Relaxed crystal structures

CoCr2Se4 (C2/m), relaxed in r2SCAN+rVV10:
{"group": "C2/m", "cell": {"a": 13.033, "b": 3.628, "c": 6.25, "beta": 118.01}, "sites": [["Co", "2a", 0, 0, 0], ["Cr", "4i", 0.2562, 0, 0.2756], ["Se", "4i", 0.1196, 0, 0.453], ["Se", "4i", 0.3666, 0, 0.0288]]}

MgCr2Se4 (Fd-3m), relaxed in r2SCAN+rVV10:
{"group": "Fd-3m", "origin": 2, "cell": {"a": 10.676}, "sites": [["Mg", "8a", 0.125, 0.125, 0.125], ["Cr", "16d", 0.5, 0.5, 0.5], ["Se", "32e", 0.2622, 0.2622, 0.2622]]}

Mn3CrSe6 (R-3), relaxed in r2SCAN+rVV10:
{"group": "R-3", "cell": {"a": 6.373, "c": 17.592}, "sites": [["Mn", "3a", 0, 0, 0], ["Mn", "6c", 0, 0, 0.3253], ["Cr", "3b", 0, 0, 0.5], ["Se", "18f", 0.0042, 0.3268, 0.5843]]}

DyCrSe3 (Pnma), relaxed in r2SCAN+rVV10:
{"group": "Pnma", "cell": {"a": 8.32, "b": 3.844, "c": 13.142}, "sites": [["Dy", "4c", 0.0676, 0.25, 0.1743], ["Cr", "4c", 0.332, 0.25, 0.9542], ["Se", "4c", 0.1971, 0.25, 0.7838], ["Se", "4c", 0.348, 0.25, 0.5147], ["Se", "4c", 0.5009, 0.25, 0.1092]]}

AgCrSe2 (R3m), relaxed in r2SCAN+rVV10:
{"group": "R3m", "cell": {"a": 3.702, "c": 21.058}, "sites": [["Ag", "3a", 0, 0, 0], ["Cr", "3a", 0, 0, 0.1511], ["Se", "3a", 0, 0, 0.4168], ["Se", "3a", 0, 0, 0.8805]]}

NaCrSe2 (R-3m), relaxed in r2SCAN+rVV10:
{"group": "R-3m", "cell": {"a": 3.745, "c": 20.156}, "sites": [["Na", "3a", 0, 0, 0], ["Cr", "3b", 0, 0, 0.5], ["Se", "6c", 0, 0, 0.2346]]}

RbCrSe2 (R3m), relaxed in r2SCAN+rVV10:
{"group": "R3m", "cell": {"a": 3.825, "c": 23.14}, "sites": [["Rb", "3a", 0, 0, 0], ["Cr", "3a", 0, 0, 0.1682], ["Se", "3a", 0, 0, 0.5589], ["Se", "3a", 0, 0, 0.7769]]}

CrSeI (Pmmn), relaxed in r2SCAN+rVV10:
{"group": "Pmmn", "origin": 2, "cell": {"a": 3.775, "b": 4.997, "c": 8.718}, "sites": [["Cr", "2a", 0.25, 0.25, 0.1214], ["Se", "2b", 0.25, 0.75, 0.0721], ["I", "2b", 0.25, 0.75, 0.655]]}

CrSeBr (Pmmn), relaxed in r2SCAN+rVV10:
{"group": "Pmmn", "origin": 2, "cell": {"a": 3.613, "b": 5.032, "c": 7.791}, "sites": [["Cr", "2a", 0.25, 0.25, 0.1367], ["Se", "2b", 0.25, 0.75, 0.0866], ["Br", "2b", 0.25, 0.75, 0.639]]}

CrSeCl (Pmmn), relaxed in r2SCAN+rVV10:
{"group": "Pmmn", "origin": 2, "cell": {"a": 3.516, "b": 5.042, "c": 7.238}, "sites": [["Cr", "2a", 0.25, 0.25, 0.1489], ["Se", "2b", 0.25, 0.75, 0.0963], ["Cl", "2b", 0.25, 0.75, 0.6308]]}
